Relaxed structures: P21/m Pt6Si5(001) on R-3m B6As(0001)

3 cells of Pt6Si5(001) on 2 of B6As(0001), with [100] along [11-20]; the film is strained by +0.6% and −0.7% in the plane and +0.2% along its normal. The learned potential PET-MAD placed the film on the substrate, for up to three pairs of terminations. DFT then relaxed up to 6 Å on each side of the interface, with the rest of the substrate held and the rest of the film rigid, and the same atoms of each slab alone.

The interface (20 As, 120 B, 36 Pt and 30 Si atoms), relaxed in r2SCAN+rVV10:
206
Lattice="6.13 0 0 0 10.6175 0 0 0 48" pbc="T T F"
B 0 0.933 7.166
As 3.064 1.768 7.199
B 2.264 4.848 7.166
B 3.87 4.849 7.161
B 3.065 6.242 7.166
As 6.129 7.076 7.199
B 0.806 10.158 7.161
B 5.329 10.157 7.166
B 1.479 0.855 8.057
B 4.652 0.855 8.058
B 3.068 3.601 8.052
B 1.587 6.163 8.058
B 4.544 6.164 8.057
B 0.003 8.909 8.052
B 6.129 1.635 8.714
B 1.65 4.491 8.71
B 4.482 4.491 8.707
B 3.064 6.944 8.714
B 1.417 9.8 8.707
B 4.715 9.8 8.71
As 0.001 3.541 9.2
As 3.066 8.85 9.2
B 0.955 0.548 9.77
B 5.174 0.55 9.771
B 3.067 4.204 9.767
B 2.109 5.859 9.771
B 4.02 5.857 9.77
B 0.002 9.512 9.767
B 2.111 1.218 10.922
B 4.018 1.218 10.922
B 3.065 2.868 10.921
B 0.953 6.527 10.922
B 5.176 6.527 10.922
B 0 8.177 10.921
As 0 3.538 11.585
As 3.065 8.847 11.585
B 3.065 0.173 11.995
B 1.682 2.568 11.995
B 4.448 2.568 11.995
B 0 5.482 11.995
B 1.383 7.877 11.995
B 4.747 7.877 11.995
B 1.682 0.971 12.659
B 4.448 0.971 12.659
B 3.065 3.366 12.659
B 1.383 6.28 12.659
B 4.747 6.28 12.659
B 0 8.675 12.659
As 0 0 13.113
As 3.065 5.309 13.113
B 3.065 0.673 13.736
B 2.115 2.318 13.736
B 4.015 2.318 13.736
B 0 5.982 13.736
B 0.95 7.626 13.736
B 5.181 7.626 13.736
B 0.95 2.991 14.878
B 5.181 2.991 14.878
B 0 4.636 14.878
B 2.115 8.3 14.878
B 4.015 8.3 14.878
B 3.065 9.944 14.878
As 0 0 15.501
As 3.065 5.309 15.501
B 0 1.942 15.954
B 1.383 4.338 15.954
B 4.747 4.338 15.954
B 3.065 7.251 15.954
B 1.682 9.646 15.954
B 4.448 9.646 15.954
B 1.383 2.741 16.619
B 4.747 2.741 16.619
B 0 5.136 16.619
B 1.682 8.05 16.619
B 4.448 8.05 16.619
B 3.065 10.445 16.619
As 3.065 1.77 17.072
As 0 7.078 17.072
B 0 2.443 17.695
B 0.95 4.087 17.695
B 5.181 4.087 17.695
B 3.065 7.752 17.695
B 2.115 9.396 17.695
B 4.015 9.396 17.695
B 0 1.096 18.838
B 2.115 4.761 18.838
B 4.015 4.761 18.838
B 3.065 6.405 18.838
B 0.95 10.069 18.838
B 5.181 10.069 18.838
As 3.065 1.77 19.46
As 0 7.078 19.46
B 1.383 0.798 19.914
B 4.747 0.798 19.914
B 3.065 3.712 19.914
B 1.682 6.107 19.914
B 4.448 6.107 19.914
B 0 9.021 19.914
B 0 1.597 20.578
B 1.682 4.51 20.578
B 4.448 4.51 20.578
B 3.065 6.905 20.578
B 1.383 9.819 20.578
B 4.747 9.819 20.578
As 0.005 3.536 21.049
As 3.059 8.847 21.012
B 5.178 0.552 21.648
B 4.011 5.855 21.636
B 0.005 9.522 21.645
B 0.949 0.55 21.666
B 3.06 4.214 21.67
B 2.116 5.855 21.659
B 2.116 1.214 22.841
B 4.021 1.219 22.8
B 0.942 6.519 22.804
B 5.164 6.528 22.751
B 6.125 8.175 22.771
B 3.06 2.876 22.855
As 3.033 8.838 23.385
As 0.018 3.52 23.452
B 6.085 5.473 23.849
B 4.708 7.889 23.788
B 3.107 0.134 23.87
B 4.47 2.565 23.892
B 1.361 7.868 23.893
B 1.698 2.547 23.974
B 4.653 6.286 24.424
B 4.526 0.935 24.476
B 6.09 8.691 24.476
B 1.736 0.908 24.575
B 3.09 3.361 24.623
B 1.321 6.261 24.558
As 0.03 10.581 25.038
As 3 5.319 25.088
B 5.991 6.085 25.522
B 5.154 7.615 25.467
B 3.189 0.641 25.59
B 4.102 2.242 25.609
B 0.77 7.613 25.597
B 2.31 2.165 25.664
Si 5.132 4.952 26.942
Si 4.095 7.95 27.109
Si 5.516 0.187 27.312
Pt 5.464 2.654 27.266
Si 1.628 8.13 27.38
Si 1.671 1.58 27.502
Pt 2.999 5.8 27.477
Pt 3.241 10.182 27.492
Si 1.106 4.557 28.114
Pt 0.952 10.073 29.004
Pt 1.076 6.725 29.259
Pt 4.908 4.751 29.385
Pt 4.797 8.373 29.354
Pt 4.768 1.129 29.461
Pt 1.199 2.714 29.46
Si 3.395 6.562 30.033
Si 3.455 2.979 30.175
Si 3.29 10.014 30.151
Si 0.368 8.263 31.016
Si 0.308 1.104 31.132
Si 0.393 4.752 31.096
Pt 4.148 4.712 32.034
Pt 1.762 6.485 32.033
Pt 4.155 8.277 32.049
Pt 1.725 9.989 31.987
Pt 4.107 1.189 32.085
Pt 1.722 2.953 32.097
Si 5.548 2.951 33.027
Si 5.548 6.491 33.027
Si 5.548 10.03 33.027
Si 2.495 1.167 33.893
Si 2.495 4.706 33.893
Si 2.495 8.245 33.893
Pt 4.871 1.15 34.713
Pt 4.871 4.689 34.713
Pt 4.871 8.228 34.713
Pt 1.047 2.931 34.799
Pt 1.047 6.47 34.799
Pt 1.047 10.009 34.799
Si 4.641 2.937 36.342
Si 4.641 6.477 36.342
Si 4.641 10.016 36.342
Pt 2.763 1.168 36.395
Pt 2.763 4.707 36.395
Pt 2.763 8.246 36.395
Si 1.239 2.938 37.199
Si 1.239 6.477 37.199
Si 1.239 10.016 37.199
Pt 5.43 2.935 38.549
Pt 5.43 6.474 38.549
Pt 5.43 10.013 38.549
Pt 1.555 1.167 38.907
Si 3.888 1.164 38.85
Pt 1.555 4.707 38.907
Si 3.888 4.703 38.85
Pt 1.555 8.246 38.907
Si 3.888 8.242 38.85
Pt 3.262 2.936 40.423
Pt 3.262 6.475 40.423
Pt 3.262 10.015 40.423
Pt 5.555 1.162 40.84
Pt 5.555 4.702 40.84
Pt 5.555 8.241 40.84
Si 0.953 2.932 40.871
Si 0.953 6.471 40.871
Si 0.953 10.011 40.871

The strained slab of P21/m Pt6Si5(001) alone (36 Pt and 30 Si atoms), relaxed in r2SCAN+rVV10:
66
Lattice="6.13 0 0 0 10.6175 0 0 0 28" pbc="T T F"
Si 4.91 0.846 7.008
Si 4.62 4.729 7
Pt 6.013 2.941 7.162
Si 1.711 8.159 7.442
Si 5.686 9.196 7.503
Si 1.203 0.883 7.805
Pt 3.038 6.172 7.801
Pt 3.126 10.076 7.831
Si 1.208 4.714 8.107
Pt 0.917 6.668 9.436
Pt 4.654 8.197 9.439
Pt 4.762 1.096 9.518
Pt 1.135 2.734 9.506
Pt 4.717 4.679 9.499
Pt 0.932 9.73 9.549
Si 3.374 2.868 10.248
Si 3.259 6.429 10.291
Si 3.291 9.958 10.319
Si 0.335 4.651 11.088
Si 0.32 1.044 11.178
Si 0.193 8.151 11.246
Pt 4.083 1.118 12.186
Pt 1.653 2.852 12.19
Pt 4.08 4.609 12.191
Pt 1.654 6.388 12.198
Pt 4.045 8.169 12.173
Pt 1.664 9.933 12.224
Si 5.468 2.856 13.163
Si 5.468 6.395 13.163
Si 5.468 9.934 13.163
Si 2.416 1.071 14.029
Si 2.416 4.61 14.029
Si 2.416 8.149 14.029
Pt 4.791 1.054 14.849
Pt 4.791 4.593 14.849
Pt 4.791 8.133 14.849
Pt 0.967 2.835 14.935
Pt 0.967 6.374 14.935
Pt 0.967 9.913 14.935
Pt 2.683 1.072 16.531
Si 4.561 2.842 16.478
Pt 2.683 4.612 16.531
Si 4.561 6.381 16.478
Pt 2.683 8.151 16.531
Si 4.561 9.92 16.478
Si 1.159 2.842 17.335
Si 1.159 6.381 17.335
Si 1.159 9.92 17.335
Pt 5.35 2.839 18.685
Pt 5.35 6.378 18.685
Pt 5.35 9.918 18.685
Pt 1.475 1.072 19.043
Si 3.808 1.068 18.986
Pt 1.475 4.611 19.043
Si 3.808 4.607 18.986
Si 3.808 8.147 18.986
Pt 1.475 8.15 19.043
Pt 3.182 2.841 20.558
Pt 3.182 6.38 20.558
Pt 3.182 9.919 20.558
Pt 5.475 1.067 20.977
Si 0.873 2.837 21.007
Pt 5.475 4.606 20.977
Si 0.873 6.376 21.007
Pt 5.475 8.145 20.977
Si 0.873 9.915 21.007

The interface (20 As, 120 B, 36 Pt and 30 Si atoms), relaxed in r2SCAN+rVV10:
206
Lattice="6.13 0 0 0 10.6175 0 0 0 48" pbc="T T F"
B 0 0.933 7.145
B 2.264 4.848 7.144
B 3.87 4.849 7.14
B 3.065 6.242 7.145
B 0.806 10.158 7.14
B 5.329 10.157 7.144
As 3.064 1.768 7.177
As 6.129 7.076 7.177
B 1.479 0.855 8.035
B 4.652 0.855 8.036
B 3.068 3.601 8.03
B 1.587 6.163 8.036
B 4.544 6.164 8.035
B 0.003 8.909 8.03
B 6.129 1.635 8.693
B 1.65 4.491 8.688
B 4.482 4.491 8.685
B 3.064 6.944 8.693
B 1.417 9.8 8.685
B 4.715 9.8 8.688
As 0.001 3.541 9.178
As 3.066 8.85 9.178
B 0.955 0.548 9.749
B 5.174 0.55 9.749
B 3.067 4.204 9.745
B 2.109 5.859 9.749
B 4.02 5.857 9.749
B 0.002 9.512 9.745
B 2.111 1.218 10.901
B 4.018 1.218 10.9
B 3.065 2.868 10.899
B 0.953 6.527 10.9
B 5.176 6.527 10.901
B 0 8.177 10.899
As 0 3.538 11.563
As 3.065 8.847 11.563
B 3.065 0.173 11.973
B 1.682 2.568 11.973
B 4.448 2.568 11.973
B 0 5.482 11.973
B 1.383 7.877 11.973
B 4.747 7.877 11.973
B 1.682 0.971 12.637
B 4.448 0.971 12.637
B 3.065 3.366 12.637
B 1.383 6.28 12.637
B 4.747 6.28 12.637
B 0 8.675 12.637
As 0 0 13.091
As 3.065 5.309 13.091
B 3.065 0.673 13.714
B 2.115 2.318 13.714
B 4.015 2.318 13.714
B 0 5.982 13.714
B 0.95 7.626 13.714
B 5.181 7.626 13.714
B 0.95 2.991 14.856
B 5.181 2.991 14.856
B 0 4.636 14.856
B 2.115 8.3 14.856
B 4.015 8.3 14.856
B 3.065 9.944 14.856
As 0 0 15.479
As 3.065 5.309 15.479
B 0 1.942 15.933
B 1.383 4.338 15.933
B 4.747 4.338 15.933
B 3.065 7.251 15.933
B 1.682 9.646 15.933
B 4.448 9.646 15.933
B 1.383 2.741 16.597
B 4.747 2.741 16.597
B 0 5.136 16.597
B 1.682 8.05 16.597
B 4.448 8.05 16.597
B 3.065 10.445 16.597
As 3.065 1.77 17.051
As 0 7.078 17.051
B 0 2.443 17.674
B 0.95 4.087 17.674
B 5.181 4.087 17.674
B 3.065 7.752 17.674
B 2.115 9.396 17.674
B 4.015 9.396 17.674
B 0 1.096 18.816
B 2.115 4.761 18.816
B 4.015 4.761 18.816
B 3.065 6.405 18.816
B 0.95 10.069 18.816
B 5.181 10.069 18.816
As 3.065 1.77 19.439
As 0 7.078 19.439
B 1.383 0.798 19.892
B 4.747 0.798 19.892
B 3.065 3.712 19.892
B 1.682 6.107 19.892
B 4.448 6.107 19.892
B 0 9.021 19.892
B 0 1.597 20.557
B 1.682 4.51 20.557
B 4.448 4.51 20.557
B 3.065 6.905 20.557
B 1.383 9.819 20.557
B 4.747 9.819 20.557
As 6.126 3.534 21.02
As 3.069 8.843 20.988
B 0.957 0.556 21.619
B 5.19 0.56 21.636
B 3.066 4.221 21.65
B 2.116 5.86 21.621
B 4.013 5.859 21.636
B 6.128 9.527 21.634
B 0.955 6.53 22.75
B 2.128 1.226 22.753
B 4.026 1.238 22.792
B 3.062 2.886 22.83
B 5.186 6.521 22.786
B 6.128 8.187 22.78
As 6.113 3.513 23.42
As 3.09 8.818 23.36
B 3.072 0.123 23.783
B 0.025 5.453 23.82
B 1.413 7.88 23.817
B 1.648 2.538 23.885
B 4.753 7.862 23.886
B 4.434 2.565 23.951
B 1.638 0.873 24.402
B 1.445 6.25 24.429
B 4.454 0.902 24.506
B 4.768 6.224 24.522
B 0.021 8.682 24.505
B 3.014 3.358 24.598
As 3.075 5.341 25.118
As 0.008 10.609 25.091
B 3.022 0.55 25.475
B 2.099 2.1 25.547
B 0.087 5.96 25.521
B 0.931 7.546 25.455
B 3.814 2.139 25.602
B 5.323 7.539 25.565
Pt 0.608 1.082 27.316
Pt 0.431 4.731 27.263
Si 4.317 8.093 27.341
Pt 2.9 9.999 27.392
Pt 0.691 8.076 27.467
Si 4.445 1.071 27.571
Pt 2.84 2.797 27.627
Pt 2.835 6.212 27.552
Si 4.377 4.541 27.748
Si 0.874 2.835 28.972
Si 0.924 6.309 29.019
Si 1.003 9.89 28.951
Pt 5.481 1.004 29.811
Si 3.642 6.363 29.79
Pt 5.422 8.145 29.78
Si 3.543 9.851 29.78
Si 3.579 2.801 29.904
Pt 5.526 4.527 29.891
Pt 1.047 2.769 31.404
Pt 1.005 6.352 31.409
Pt 1.015 9.867 31.393
Pt 3.342 0.99 31.479
Pt 3.328 4.616 31.484
Pt 3.324 8.089 31.484
Si 5.704 1.019 32.304
Si 5.704 4.558 32.304
Si 5.704 8.097 32.304
Si 2.655 2.803 33.17
Si 2.655 6.343 33.17
Si 2.655 9.882 33.17
Pt 0.344 2.769 34.129
Pt 0.344 6.308 34.129
Pt 0.344 9.847 34.129
Pt 4.04 1.046 34.193
Pt 4.04 4.585 34.193
Pt 4.04 8.124 34.193
Si 1.722 1.012 35.149
Si 1.722 4.552 35.149
Si 1.722 8.091 35.149
Si 4.799 2.797 36.015
Si 4.799 6.336 36.015
Si 4.799 9.875 36.015
Pt 3.351 1.025 36.934
Pt 1.087 2.798 36.852
Pt 3.351 4.564 36.934
Pt 1.087 6.337 36.852
Pt 3.351 8.103 36.934
Pt 1.087 9.876 36.852
Pt 5.046 2.792 38.447
Pt 5.046 6.331 38.447
Pt 5.046 9.87 38.447
Si 0.681 1.022 38.517
Si 0.681 4.561 38.517
Si 0.681 8.101 38.517
Si 3.449 1.024 39.368
Si 3.449 4.563 39.368
Si 3.449 8.102 39.368
Pt 1.441 1.019 40.738
Pt 1.441 4.558 40.738
Pt 1.441 8.097 40.738
Si 6.033 2.79 40.782
Si 6.033 6.329 40.782
Si 6.033 9.868 40.782
Pt 3.686 2.794 40.902
Pt 3.686 6.333 40.902
Pt 3.686 9.872 40.902

The strained slab of P21/m Pt6Si5(001) alone (36 Pt and 30 Si atoms), relaxed in r2SCAN+rVV10:
66
Lattice="6.13 0 0 0 10.6175 0 0 0 26.88" pbc="T T F"
Pt 0.794 1.002 6.75
Si 4.569 1.002 6.8
Pt 0.794 4.541 6.75
Si 4.569 4.541 6.8
Pt 0.794 8.08 6.75
Si 4.569 8.08 6.8
Pt 3.039 2.772 6.864
Pt 3.039 6.311 6.864
Pt 3.039 9.85 6.864
Si 1.026 2.772 8.243
Si 1.026 6.311 8.243
Si 1.026 9.85 8.243
Si 3.799 2.774 9.088
Si 3.799 6.313 9.088
Si 3.799 9.852 9.088
Pt 5.544 1.004 9.167
Pt 5.544 4.543 9.167
Pt 5.544 8.082 9.167
Pt 1.1 2.771 10.658
Pt 1.1 6.31 10.658
Pt 1.1 9.849 10.658
Pt 3.37 1.002 10.762
Pt 3.37 4.542 10.762
Pt 3.37 8.081 10.762
Si 5.777 0.998 11.588
Si 5.777 4.537 11.588
Si 5.777 8.076 11.588
Si 2.729 2.782 12.454
Si 2.729 6.322 12.454
Si 2.729 9.861 12.454
Pt 0.418 2.748 13.413
Pt 0.418 6.287 13.413
Pt 0.418 9.826 13.413
Pt 4.114 1.025 13.478
Pt 4.114 4.564 13.478
Pt 4.114 8.103 13.478
Si 1.795 0.991 14.434
Si 1.795 4.53 14.434
Si 1.795 8.07 14.434
Si 4.873 2.776 15.299
Si 4.873 6.315 15.299
Si 4.873 9.854 15.299
Pt 1.16 2.777 16.137
Pt 1.16 6.316 16.137
Pt 1.16 9.855 16.137
Pt 3.424 1.004 16.219
Pt 3.424 4.543 16.219
Pt 3.424 8.082 16.219
Pt 5.12 2.771 17.732
Pt 5.12 6.31 17.732
Pt 5.12 9.849 17.732
Si 0.755 1.001 17.802
Si 0.755 4.54 17.802
Si 0.755 8.079 17.802
Si 3.523 1.003 18.652
Si 3.523 4.542 18.652
Si 3.523 8.081 18.652
Pt 1.514 0.998 20.023
Pt 1.514 4.537 20.023
Pt 1.514 8.076 20.023
Si 6.107 2.769 20.067
Si 6.107 6.308 20.067
Si 6.107 9.847 20.067
Pt 3.76 2.772 20.187
Pt 3.76 6.312 20.187
Pt 3.76 9.851 20.187

The interface (20 As, 120 B, 36 Pt and 30 Si atoms), relaxed in r2SCAN+rVV10:
206
Lattice="6.13 0 0 0 10.6175 0 0 0 48" pbc="T T F"
B 0 0.933 6.976
As 3.064 1.768 7.008
B 2.264 4.848 6.975
B 3.87 4.849 6.971
B 3.065 6.242 6.976
As 6.129 7.076 7.008
B 0.806 10.158 6.971
B 5.329 10.157 6.975
B 1.479 0.855 7.866
B 4.652 0.855 7.867
B 3.068 3.601 7.861
B 1.587 6.163 7.867
B 4.544 6.164 7.866
B 0.003 8.909 7.861
B 6.129 1.635 8.524
B 1.65 4.491 8.519
B 4.482 4.491 8.516
B 3.064 6.944 8.524
B 1.417 9.8 8.516
B 4.715 9.8 8.519
As 0.001 3.541 9.009
As 3.066 8.85 9.009
B 0.955 0.548 9.58
B 5.174 0.55 9.58
B 3.067 4.204 9.576
B 2.109 5.859 9.58
B 4.02 5.857 9.58
B 0.002 9.512 9.576
B 2.111 1.218 10.732
B 4.018 1.218 10.731
B 3.065 2.868 10.73
B 0.953 6.527 10.731
B 5.176 6.527 10.732
B 0 8.177 10.73
As 0 3.538 11.394
As 3.065 8.847 11.394
B 3.065 0.173 11.804
B 1.682 2.568 11.804
B 4.448 2.568 11.804
B 0 5.482 11.804
B 1.383 7.877 11.804
B 4.747 7.877 11.804
B 1.682 0.971 12.468
B 4.448 0.971 12.468
B 3.065 3.366 12.468
B 1.383 6.28 12.468
B 4.747 6.28 12.468
B 0 8.675 12.468
As 0 0 12.922
As 3.065 5.309 12.922
B 3.065 0.673 13.545
B 2.115 2.318 13.545
B 4.015 2.318 13.545
B 0 5.982 13.545
B 0.95 7.626 13.545
B 5.181 7.626 13.545
B 0.95 2.991 14.687
B 5.181 2.991 14.687
B 0 4.636 14.687
B 2.115 8.3 14.687
B 4.015 8.3 14.687
B 3.065 9.944 14.687
As 0 0 15.31
As 3.065 5.309 15.31
B 0 1.942 15.764
B 1.383 4.338 15.764
B 4.747 4.338 15.764
B 3.065 7.251 15.764
B 1.682 9.646 15.764
B 4.448 9.646 15.764
B 1.383 2.741 16.428
B 4.747 2.741 16.428
B 0 5.136 16.428
B 1.682 8.05 16.428
B 4.448 8.05 16.428
B 3.065 10.445 16.428
As 3.065 1.77 16.882
As 0 7.078 16.882
B 0 2.443 17.505
B 0.95 4.087 17.505
B 5.181 4.087 17.505
B 3.065 7.752 17.505
B 2.115 9.396 17.505
B 4.015 9.396 17.505
B 0 1.096 18.647
B 2.115 4.761 18.647
B 4.015 4.761 18.647
B 3.065 6.405 18.647
B 0.95 10.069 18.647
B 5.181 10.069 18.647
As 3.065 1.77 19.27
As 0 7.078 19.27
B 1.383 0.798 19.724
B 4.747 0.798 19.724
B 3.065 3.712 19.724
B 1.682 6.107 19.724
B 4.448 6.107 19.724
B 0 9.021 19.724
B 0 1.597 20.388
B 1.682 4.51 20.388
B 4.448 4.51 20.388
B 3.065 6.905 20.388
B 1.383 9.819 20.388
B 4.747 9.819 20.388
As 0 3.539 20.829
As 3.064 8.851 20.847
B 0.939 0.538 21.475
B 5.173 0.534 21.467
B 3.064 4.2 21.451
B 2.12 5.852 21.464
B 4.016 5.855 21.456
B 0.003 9.515 21.462
B 2.091 1.199 22.641
B 3.999 1.191 22.618
B 3.056 2.846 22.585
B 0.961 6.517 22.614
B 5.18 6.529 22.594
B 0.012 8.158 22.603
As 6.126 3.536 23.208
As 3.057 8.854 23.243
B 4.458 2.558 23.644
B 1.667 2.584 23.681
B 6.124 5.459 23.679
B 1.398 7.871 23.704
B 4.74 7.894 23.668
B 3.038 0.162 23.753
B 4.453 0.959 24.34
B 3.076 3.416 24.25
B 1.396 6.257 24.34
B 4.716 6.273 24.282
B 0.009 8.693 24.316
B 1.642 0.996 24.394
As 3.073 5.311 24.831
As 6.119 10.597 24.893
B 3.974 2.337 25.32
B 6.112 6.075 25.333
B 5.228 7.57 25.349
B 3.034 0.853 25.447
B 2.19 2.393 25.38
B 0.906 7.572 25.423
Pt 4.992 3.014 27.012
Si 3.35 4.684 27.105
Pt 5.796 9.674 27.125
Pt 1.432 3.306 27.15
Si 4.174 7.755 27.161
Si 4.271 0.766 27.286
Pt 5.803 5.654 27.338
Pt 1.835 7.732 27.369
Pt 1.979 0.56 27.604
Pt 3.536 6.023 29.053
Pt 3.664 9.341 29.118
Pt 3.681 2.293 29.261
Si 1.252 5.898 29.345
Si 1.355 9.401 29.25
Si 1.359 2.303 29.418
Pt 5.9 7.691 29.439
Pt 5.964 0.554 29.527
Pt 5.948 4.045 29.539
Si 3.981 4.19 30.82
Si 4.027 0.549 30.872
Si 4.04 7.697 30.902
Si 0.627 0.612 31.737
Pt 2.49 2.393 31.704
Pt 2.491 5.915 31.665
Si 0.603 7.685 31.678
Pt 2.494 9.458 31.677
Si 0.567 4.139 31.752
Pt 4.172 0.607 33.268
Pt 4.172 4.146 33.268
Pt 4.172 7.686 33.268
Pt 0.352 2.383 33.357
Pt 0.352 5.922 33.357
Pt 0.352 9.461 33.357
Si 2.723 2.371 34.175
Si 2.723 5.91 34.175
Si 2.723 9.449 34.175
Si 5.804 0.586 35.041
Si 5.804 4.125 35.041
Si 5.804 7.664 35.041
Pt 3.493 0.621 36
Pt 3.493 4.16 36
Pt 3.493 7.699 36
Pt 1.059 2.344 36.064
Pt 1.059 5.883 36.064
Pt 1.059 9.422 36.064
Si 4.84 2.384 37.047
Si 4.84 5.923 37.047
Si 4.84 9.462 37.047
Si 1.843 0.607 37.943
Si 1.843 4.146 37.943
Si 1.843 7.685 37.943
Pt 0.385 2.378 38.713
Pt 0.385 5.917 38.713
Pt 0.385 9.456 38.713
Pt 4.135 0.602 38.781
Pt 4.135 4.141 38.781
Pt 4.135 7.681 38.781
Pt 1.957 0.61 40.496
Si 3.928 2.378 40.502
Pt 1.957 4.149 40.496
Si 3.928 5.917 40.502
Pt 1.957 7.688 40.496
Si 3.928 9.456 40.502
Si 0.326 2.384 41.085
Si 0.326 5.924 41.085
Si 0.326 9.463 41.085

The strained slab of P21/m Pt6Si5(001) alone (36 Pt and 30 Si atoms), relaxed in r2SCAN+rVV10:
66
Lattice="6.13 0 0 0 10.6175 0 0 0 28" pbc="T T F"
Si 4.223 0.519 7.005
Si 4.223 4.059 7.005
Si 4.223 7.598 7.005
Pt 5.73 2.289 7.136
Pt 5.731 5.828 7.136
Pt 5.731 9.367 7.136
Pt 1.935 0.519 7.531
Pt 1.935 4.06 7.531
Pt 1.935 7.599 7.532
Pt 3.649 2.29 9.033
Pt 3.65 5.829 9.033
Pt 3.65 9.368 9.033
Si 1.312 2.29 9.122
Si 1.312 5.829 9.123
Si 1.312 9.368 9.124
Pt 5.899 0.52 9.389
Pt 5.899 4.059 9.389
Pt 5.899 7.598 9.389
Si 3.972 0.52 10.741
Si 3.972 4.059 10.74
Si 3.973 7.598 10.741
Pt 2.438 2.288 11.54
Pt 2.438 5.827 11.539
Pt 2.438 9.367 11.539
Si 0.56 0.523 11.591
Si 0.56 4.062 11.591
Si 0.56 7.602 11.591
Pt 4.119 0.524 13.132
Pt 4.119 4.063 13.132
Pt 4.119 7.602 13.132
Pt 0.3 2.3 13.221
Pt 0.3 5.839 13.221
Pt 0.3 9.378 13.221
Si 2.67 2.288 14.039
Si 2.67 5.827 14.039
Si 2.67 9.366 14.039
Si 5.752 0.503 14.905
Si 5.752 4.042 14.905
Si 5.752 7.581 14.905
Pt 3.441 0.537 15.864
Pt 1.006 2.26 15.928
Pt 3.441 4.077 15.864
Pt 1.006 5.8 15.928
Pt 3.441 7.616 15.864
Pt 1.006 9.339 15.928
Si 4.788 2.3 16.911
Si 4.788 5.84 16.911
Si 4.788 9.379 16.911
Si 1.79 0.523 17.807
Si 1.79 4.062 17.807
Si 1.79 7.601 17.807
Pt 4.083 0.519 18.645
Pt 0.332 2.294 18.576
Pt 4.083 4.058 18.645
Pt 0.332 5.833 18.576
Pt 4.083 7.597 18.645
Pt 0.332 9.373 18.576
Pt 1.905 0.526 20.36
Si 3.876 2.294 20.366
Pt 1.905 4.066 20.36
Si 3.876 5.834 20.366
Pt 1.905 7.605 20.36
Si 3.876 9.373 20.366
Si 0.273 2.301 20.949
Si 0.273 5.84 20.949
Si 0.273 9.379 20.949
